Relaxed surfaces of ZnCd4Te5 (I-4)

Miller indices refer to the conventional cell with roughly a = 10.2 Å, c = 6.4 Å. A slab's termination, or an adsorbate's site, needn't be the most stable one. Unless it was free, the lattice is the bulk crystal's, which may come from another functional.

A (312) slab (20 Cd, 25 Te and 5 Zn atoms), relaxed in r2SCAN+rVV10 with the first 10 atoms held:
50
Lattice="7.8677 0 0 2.6045 18.5506 0 0 0 23.7125" pbc="T T F"
Te 2.568 4.559 11.736
Te 5.25 0.92 11.847
Cd 5.27 3.735 11.829
Cd 7.827 11.133 11.823
Zn 5.236 14.833 11.847
Te 2.747 15.719 11.821
Cd 2.601 7.376 11.861
Te 5.213 12.191 11.855
Cd 2.642 18.536 11.876
Te 7.811 8.312 11.977
Te 5.106 0.79 7.005
Te 2.516 15.658 7.041
Te 7.717 8.416 7.099
Te 5.29 11.907 7.066
Te 2.403 4.481 7.216
Cd 10.126 18.291 7.847
Cd 4.87 3.403 7.87
Cd 2.186 7.16 7.867
Zn 7.501 10.863 7.885
Cd 4.902 14.527 7.866
Cd 3.971 0.033 9.454
Zn 1.35 3.725 9.49
Cd 6.648 7.452 9.514
Cd 4.013 11.177 9.459
Te 9.16 12.01 9.495
Cd 9.221 14.854 9.468
Te 1.334 1.064 9.607
Te 6.708 4.615 9.557
Te 3.968 8.356 9.609
Te 6.54 15.756 9.73
Te 6.523 15.723 13.978
Te 6.581 4.788 14.089
Te 4.082 8.323 14.089
Te 9.203 12.078 14.107
Te 1.299 0.913 14.22
Cd 1.355 3.756 14.203
Zn 6.595 7.448 14.21
Cd 4.01 11.16 14.246
Cd 9.237 14.911 14.192
Cd 6.592 18.54 14.234
Cd 4.925 3.419 15.84
Cd 2.272 7.126 15.812
Cd 7.434 10.853 15.844
Cd 4.811 14.602 15.847
Zn 10.108 18.289 15.803
Te 7.665 8.171 16.485
Te 5.285 0.781 16.596
Te 2.516 4.506 16.648
Te 2.455 15.849 16.605
Te 5.072 11.989 16.712

A (120) slab (20 Cd, 25 Te and 5 Zn atoms), relaxed in r2SCAN+rVV10:
50
Lattice="6.435 0 0 0 22.7042 0 0 0 23.6687" pbc="T T F"
Te 4.92 4.57 7.012
Te 4.872 22.696 7.011
Te 4.802 9.238 7.086
Te 4.759 13.502 7.057
Te 5.004 18.126 7.198
Cd 3.588 2.295 7.834
Cd 3.596 6.858 7.82
Zn 3.579 11.363 7.876
Cd 3.571 15.861 7.882
Cd 3.58 20.405 7.867
Cd 6.28 13.614 9.415
Cd 6.245 -0.001 9.461
Cd 6.245 4.501 9.488
Cd 6.277 9.139 9.47
Te 1.585 11.374 9.51
Zn 6.283 18.163 9.479
Te 1.453 6.815 9.571
Te 1.384 15.99 9.579
Te 1.384 20.339 9.559
Te 1.534 2.251 9.688
Te 4.833 18.185 11.731
Te 4.631 0.108 11.823
Zn 3.078 2.27 11.834
Te 4.631 4.433 11.846
Te 4.77 13.622 11.834
Cd 3.124 15.922 11.799
Cd 3.088 20.427 11.805
Cd 3.088 6.818 11.864
Te 4.833 9.06 11.938
Cd 3.124 11.323 11.869
Te 1.534 2.29 13.981
Te 1.384 6.906 14.11
Te 1.384 11.255 14.09
Te 1.453 20.43 14.097
Cd 6.245 0.04 14.18
Cd 6.245 4.542 14.207
Zn 6.283 9.082 14.19
Te 1.585 15.871 14.159
Cd 6.277 18.106 14.199
Cd 6.28 13.631 14.254
Cd 3.588 2.246 15.835
Cd 3.58 6.84 15.802
Cd 3.571 11.384 15.787
Zn 3.579 15.882 15.792
Cd 3.596 20.387 15.848
Te 5.004 9.119 16.471
Te 4.759 13.743 16.612
Te 4.802 18.007 16.583
Te 4.872 4.549 16.657
Te 4.92 22.675 16.657

A (130) slab (32 Cd, 40 Te and 8 Zn atoms), relaxed in r2SCAN+rVV10 with the first 30 atoms held:
80
Lattice="12.8699 0 0 3.2175 16.0543 0 0 0 27.2234" pbc="T T F"
Cd 3.214 11.555 11.32
Cd 9.649 11.555 11.32
Te 4.729 13.907 11.718
Te 11.164 13.907 11.718
Zn 0 0 12.006
Zn 6.435 0 12.006
Te 1.511 2.148 12.295
Te 7.946 2.148 12.295
Cd 6.432 4.5 12.692
Cd 12.867 4.5 12.692
Te 1.706 6.71 13.069
Te 8.141 6.71 13.069
Cd 6.438 8.947 13.295
Cd 12.873 8.947 13.295
Te 8.044 11.238 13.612
Te 14.479 11.238 13.612
Cd 6.438 13.529 13.928
Cd 12.873 13.529 13.928
Te 8.141 15.766 14.154
Te 14.576 15.766 14.154
Cd 3.214 1.922 14.531
Cd 9.649 1.922 14.531
Te 4.729 4.274 14.929
Te 11.164 4.274 14.929
Zn 3.217 6.422 15.217
Zn 9.652 6.422 15.217
Te 4.729 8.569 15.505
Te 11.164 8.569 15.505
Cd 3.214 10.921 15.903
Cd 9.649 10.921 15.903
Te 11.207 14.157 6.871
Te 8.28 2.895 7.574
Te 1.866 2.99 7.56
Cd 7.131 0.387 7.938
Te 8.128 7.491 8.302
Te 1.736 7.553 8.27
Cd 12.864 1.44 8.583
Cd 6.957 5.022 8.717
Cd 13.383 5.162 8.73
Te 8.195 11.688 8.884
Te 14.598 11.747 8.949
Cd 12.495 13.583 9.17
Zn 6.948 9.504 9.399
Zn 13.398 9.547 9.373
Te 4.951 0.266 9.824
Te 11.146 0 9.976
Cd 9.574 2.396 9.997
Cd 3.219 2.481 10.04
Cd 6.919 13.817 10.002
Te 11.225 4.726 10.41
Te 4.782 4.8 10.432
Cd 3.158 7.118 10.649
Cd 9.616 7.081 10.638
Te 4.916 9.313 10.981
Te 11.358 9.298 10.956
Te 4.889 13.197 16.235
Te 11.382 13.148 16.275
Cd 9.618 15.33 16.564
Cd 3.158 15.434 16.589
Te 8.01 1.606 16.803
Te 1.574 1.715 16.814
Cd 6.437 3.919 17.177
Cd 12.798 4.059 17.221
Cd 6.923 8.63 17.215
Te 1.507 6.444 17.257
Te 8.172 6.133 17.401
Zn 6.914 12.92 17.796
Zn 13.434 12.999 17.872
Cd 12.493 8.956 18.052
Te 8.186 10.762 18.335
Te 14.608 10.773 18.285
Cd 3.734 1.237 18.479
Cd 10.186 1.445 18.519
Cd 3.216 4.968 18.626
Te 8.153 14.885 18.925
Te 14.58 15.037 18.947
Cd 10.359 6.069 19.281
Te 5.078 3.407 19.656
Te 11.515 3.57 19.655
Te 11.161 8.379 20.327

A (130) slab (32 Cd, 40 Te and 8 Zn atoms), relaxed in r2SCAN+rVV10 with the first 28 atoms held:
80
Lattice="12.8699 0 0 3.2175 16.0543 0 0 0 27.2234" pbc="T T F"
Te 8.141 15.766 11.485
Te 14.576 15.766 11.485
Cd 3.214 1.922 11.863
Cd 9.649 1.922 11.863
Te 4.729 4.274 12.26
Te 11.164 4.274 12.26
Zn 3.217 6.422 12.549
Zn 9.652 6.422 12.549
Te 4.729 8.569 12.837
Te 11.164 8.569 12.837
Cd 3.214 10.921 13.234
Cd 9.649 10.921 13.234
Te 4.924 13.132 13.612
Te 11.359 13.132 13.612
Cd 3.221 15.368 13.837
Cd 9.656 15.368 13.837
Te 1.609 1.605 14.154
Te 8.044 1.605 14.154
Cd 6.438 3.897 14.471
Cd 12.873 3.897 14.471
Te 1.706 6.133 14.696
Te 8.141 6.133 14.696
Cd 6.432 8.344 15.073
Cd 12.867 8.344 15.073
Te 7.946 10.696 15.471
Te 14.381 10.696 15.471
Zn 6.435 12.843 15.759
Zn 12.87 12.843 15.759
Te 11.329 0.002 6.943
Te 11.447 4.806 7.5
Te 5.069 4.916 7.485
Cd 10.331 2.288 7.898
Te 11.432 9.348 8.112
Te 5.087 9.393 8.074
Cd 3.149 3.373 8.432
Cd 10.156 6.958 8.629
Cd 3.737 7.102 8.653
Te 4.909 13.938 8.792
Te 11.386 13.89 8.788
Zn 15.762 15.57 9.081
Cd 3.706 11.511 9.196
Cd 10.105 11.487 9.27
Te 7.984 2.141 9.571
Te 1.346 1.954 9.736
Cd 12.771 4.419 9.932
Zn 10.148 15.825 9.86
Cd 6.41 4.458 9.98
Te 1.654 6.66 10.425
Te 8.076 6.703 10.451
Cd 6.376 8.993 10.543
Cd 12.81 8.962 10.521
Te 14.445 11.235 10.952
Te 7.967 11.28 11.006
Cd 6.289 13.604 11.17
Cd 12.827 13.576 11.191
Te 7.899 15.054 16.009
Te 14.399 15.01 16.051
Cd 9.603 1.249 16.516
Cd 3.146 1.346 16.535
Te 11.33 3.503 16.786
Te 4.908 3.592 16.811
Cd 9.663 5.763 17.063
Cd 3.143 5.868 17.114
Cd 10.168 10.573 17.132
Te 4.614 8.314 17.263
Te 11.286 8.034 17.43
Cd 10.1 14.866 17.661
Cd 3.75 14.962 17.749
Cd 2.932 10.902 17.985
Te 5.147 12.617 18.038
Te 11.644 12.636 18.103
Zn 6.945 3.176 18.352
Zn 13.365 3.376 18.378
Cd 6.362 6.824 18.55
Te 8.105 0.981 18.882
Te 1.668 1.149 18.905
Cd 13.578 7.962 19.164
Te 8.203 5.176 19.466
Te 1.7 5.37 19.45
Te 14.502 10.215 20.25

A (130) slab (32 Cd, 40 Te and 8 Zn atoms), relaxed in r2SCAN+rVV10:
80
Lattice="6.435 0 0 0 32.1085 0 0 0 27.2234" pbc="T T F"
Te 4.666 18.087 7.216
Te 1.526 2.251 7.353
Te 1.778 6.793 8.008
Te 5.164 22.722 8.021
Zn 6.309 0.794 8.423
Te 1.594 11.318 8.412
Cd 3.739 20.324 8.354
Cd 0.338 4.546 8.516
Te 5.074 27.15 8.541
Cd 0.342 8.982 9.023
Te 1.903 15.8 8.982
Cd 3.694 24.716 9.106
Cd 0.002 17.898 9.265
Cd 0.396 13.622 9.555
Te 4.539 31.628 9.558
Cd 3.029 1.935 9.774
Cd 3.404 28.743 9.825
Te 1.525 20.253 10.101
Te 4.577 4.266 10.177
Zn 3.065 6.492 10.257
Zn 6.423 22.365 10.28
Te 4.579 8.606 10.689
Cd 3.086 11.075 10.747
Te 1.514 24.566 10.787
Cd 6.305 26.814 11.098
Te 4.745 13.243 11.372
Cd 3.052 15.657 11.491
Te 1.483 29.169 11.656
Te 4.904 17.718 11.81
Cd 6.228 31.453 11.904
Te 1.423 1.636 12.052
Cd 3.23 19.941 12.319
Cd 6.264 3.94 12.454
Te 1.546 6.173 12.456
Te 4.966 22.19 12.519
Cd 6.304 8.438 12.914
Te 1.4 10.774 13.106
Cd 3.159 24.273 13.089
Zn 6.31 12.966 13.442
Te 4.67 26.707 13.393
Te 1.452 15.034 13.83
Zn 3.093 28.775 13.781
Cd 6.377 17.468 14.135
Te 4.617 30.967 14.118
Cd 3.087 1.194 14.31
Te 1.749 19.551 14.704
Te 4.764 3.46 14.768
Cd 3.046 5.692 14.769
Cd 0.012 21.8 14.904
Te 4.641 7.996 15.171
Cd 3.01 10.288 15.319
Te 1.687 24.023 15.413
Te 4.701 12.572 15.568
Cd 6.27 26.084 15.732
Te 1.528 28.498 15.851
Cd 3.088 14.927 16.125
Te 4.732 17.175 16.437
Te 1.362 1.026 16.535
Cd 6.303 30.666 16.477
Zn 3.205 19.376 16.944
Zn 6.282 3.141 16.966
Te 1.36 5.367 17.046
Te 4.742 21.488 17.122
Cd 6.246 7.698 17.449
Cd 0.186 12.998 17.399
Te 1.321 10.113 17.666
Cd 3.614 28.119 17.669
Cd 3.22 23.843 17.958
Cd 0.477 17.025 18.117
Cd 3.559 0.65 18.2
Te 5.12 25.941 18.242
Cd 3.556 5.086 18.707
Te 1.856 14.591 18.682
Zn 3.091 8.839 18.801
Te 4.812 30.424 18.812
Cd 0.522 21.418 18.869
Te 4.996 2.84 19.216
Te 1.947 19.019 19.203
Te 4.744 7.381 19.871
Te 1.449 23.654 20.007

A (110) slab (16 Cd, 20 Te and 4 Zn atoms), relaxed in r2SCAN+rVV10 with the first 16 atoms held:
40
Lattice="7.8677 0 0 2.6045 11.7445 0 0 0 28.7394" pbc="T T F"
Cd 5.277 2.361 12.088
Cd 2.645 8.233 12.088
Te 3.934 0 12.83
Te 1.302 5.872 12.83
Cd 1.278 0.569 13.571
Cd 6.514 6.441 13.571
Te 5.293 4.028 14.37
Te 2.661 9.9 14.37
Cd 2.635 4.71 15.021
Cd 7.871 10.583 15.021
Te 1.173 2.395 15.717
Te 6.409 8.268 15.717
Zn 6.552 2.936 16.42
Zn 3.92 8.808 16.42
Te 5.299 0.719 17.122
Te 2.668 6.591 17.122
Te 6.947 1.457 7.003
Cd 4.562 1.231 8.194
Te 7.686 4.999 8.307
Te 5.225 11.023 8.291
Zn 0.339 0.387 8.907
Cd 8.519 7.435 9.013
Zn 5.604 5.435 9.759
Te 3.894 3.526 9.889
Te 9.36 9.764 9.991
Cd 1.201 4.066 10.647
Cd 6.541 10.103 10.552
Te 7.887 1.61 11.295
Te 5.302 7.546 11.257
Cd 2.625 1.313 17.89
Cd 7.847 7.144 17.89
Te 3.699 10.632 18.336
Te 6.615 4.627 18.457
Cd 3.846 4.699 18.806
Cd 8.93 11.301 19.611
Cd 5.764 9.647 19.658
Te 2.722 2.737 20.302
Cd 7.812 2.822 20.318
Te 8.085 8.607 20.292
Te 6.397 1.11 21.806

A (312) slab (32 Cd, 40 Te and 8 Zn atoms), relaxed in r2SCAN+rVV10 with the first 24 atoms held:
80
Lattice="7.8677 0 0 2.6045 18.5506 0 0 0 30.5307" pbc="T T F"
Te 7.811 8.312 11.977
Te 6.489 15.693 14.008
Cd 1.275 3.717 14.096
Te 6.529 4.775 14.128
Zn 6.552 7.416 14.12
Te 4.063 8.303 14.094
Cd 3.958 11.12 14.149
Te 9.17 12.054 14.12
Cd 9.19 14.87 14.101
Cd 6.521 18.51 14.134
Te 1.259 0.896 14.25
Te 7.805 8.276 16.281
Zn 0 0 16.393
Te 5.379 0.886 16.366
Cd 5.274 3.704 16.422
Te 2.618 4.638 16.393
Cd 2.638 7.453 16.374
Cd 7.837 11.094 16.406
Cd 5.195 14.851 16.368
Te 2.581 15.909 16.401
Te 5.179 12.03 16.522
Te 1.253 0.86 18.554
Cd 6.511 7.435 18.641
Te 9.299 12.02 18.639
Te 5.111 0.797 7.001
Te 2.527 15.657 7.031
Te 7.717 8.401 7.115
Te 5.295 11.907 7.06
Te 2.395 4.477 7.21
Cd 4.854 3.4 7.898
Cd 2.182 7.147 7.901
Zn 7.49 10.847 7.896
Cd 4.898 14.517 7.892
Cd 10.114 18.278 7.87
Cd 3.952 0.023 9.427
Cd 3.991 11.15 9.425
Cd 9.202 14.832 9.43
Zn 1.318 3.702 9.461
Cd 6.641 7.445 9.524
Te 9.145 11.993 9.507
Te 1.317 1.047 9.634
Te 6.688 4.607 9.59
Te 3.959 8.337 9.647
Te 6.535 15.751 9.752
Te 2.536 4.53 11.698
Te 5.232 0.899 11.817
Cd 7.81 11.141 11.849
Te 5.184 12.174 11.813
Te 2.726 15.691 11.78
Cd 5.245 3.72 11.861
Cd 2.592 7.343 11.904
Zn 5.229 14.823 11.867
Cd 2.63 18.511 11.909
Cd 3.949 0.013 18.611
Zn 3.918 11.117 18.638
Cd 1.261 3.686 18.652
Te 3.879 8.471 18.709
Cd 9.17 14.839 18.659
Te 6.504 15.749 18.707
Te 6.464 4.608 18.826
Te 5.21 12.015 20.764
Te 5.258 1.079 20.876
Te 2.751 4.618 20.882
Te 7.89 8.387 20.914
Cd 0.033 0.054 21.011
Zn 5.256 3.732 21.047
Cd 7.927 11.223 21.008
Te 2.569 15.762 21.006
Cd 2.684 7.448 21.098
Cd 5.246 14.823 21.09
Cd 0.939 3.419 22.599
Cd 6.117 7.153 22.638
Cd 3.5 10.901 22.637
Zn 8.787 14.593 22.603
Cd 6.208 18.264 22.625
Te 6.345 4.476 23.302
Te 1.201 0.805 23.448
Te 9.022 12.158 23.413
Te 6.578 15.637 23.419
Te 3.771 8.3 23.538

A (120) slab (32 Cd, 40 Te and 8 Zn atoms), relaxed in r2SCAN+rVV10 with the first 24 atoms held:
80
Lattice="6.435 0 0 0 22.7042 0 0 0 30.48" pbc="T T F"
Cd 3.214 6.822 11.877
Te 4.924 9.063 11.938
Te 1.706 2.289 14.001
Cd 0.003 0.043 14.094
Cd 6.432 4.53 14.062
Te 1.511 6.915 14.123
Zn 0 9.082 14.105
Te 1.511 11.249 14.087
Cd 6.432 13.633 14.147
Cd 0.003 18.121 14.115
Te 1.609 20.434 14.105
Te 1.706 15.875 14.208
Te 4.924 9.1 16.272
Cd 3.214 11.342 16.333
Cd 3.221 2.228 16.386
Te 4.826 4.541 16.375
Cd 3.221 6.854 16.365
Te 4.729 13.726 16.393
Zn 3.217 15.893 16.375
Te 4.729 18.06 16.357
Cd 3.214 20.444 16.418
Te 4.924 22.686 16.479
Te 1.706 15.911 18.542
Cd 6.432 18.153 18.603
Te 5.018 4.575 6.991
Te 4.991 22.698 7.011
Te 4.911 9.242 7.097
Te 4.861 13.506 7.052
Te 5.126 18.124 7.193
Cd 3.71 2.294 7.849
Cd 3.708 6.861 7.838
Zn 3.69 11.366 7.89
Cd 3.694 15.867 7.91
Cd 3.711 20.404 7.882
Cd 6.38 4.501 9.441
Cd 6.413 13.621 9.382
Cd 6.388 22.701 9.442
Cd 6.385 9.147 9.48
Te 1.7 11.376 9.531
Zn 6.427 18.163 9.457
Te 1.566 6.824 9.589
Te 1.516 15.991 9.618
Te 1.522 20.337 9.584
Te 1.662 2.253 9.711
Te 4.959 18.185 11.699
Te 4.769 0.113 11.801
Te 4.75 4.442 11.787
Te 4.879 13.635 11.791
Cd 3.246 20.433 11.83
Zn 3.231 2.27 11.851
Cd 3.255 11.34 11.89
Cd 3.249 15.937 11.858
Zn 0.013 0 18.629
Cd 0.031 9.038 18.622
Cd 0.037 13.634 18.59
Te 1.552 2.158 18.679
Cd 0.029 4.541 18.65
Te 1.661 11.34 18.689
Te 1.533 20.533 18.693
Te 1.741 6.79 18.781
Te 4.88 0.017 20.769
Te 4.74 4.637 20.896
Te 4.733 8.984 20.862
Te 4.918 13.598 20.949
Te 4.783 18.151 20.891
Cd 3.171 2.273 21.038
Zn 3.209 6.812 21.023
Cd 3.167 15.828 21
Cd 3.163 20.474 21.039
Cd 3.195 11.354 21.098
Cd 0.494 4.57 22.598
Cd 0.477 9.108 22.57
Zn 0.472 13.608 22.59
Cd 0.491 18.114 22.642
Cd 0.492 22.68 22.631
Te 1.909 6.85 23.287
Te 1.643 11.469 23.428
Te 1.693 15.733 23.383
Te 1.774 2.277 23.469
Te 1.8 20.4 23.489
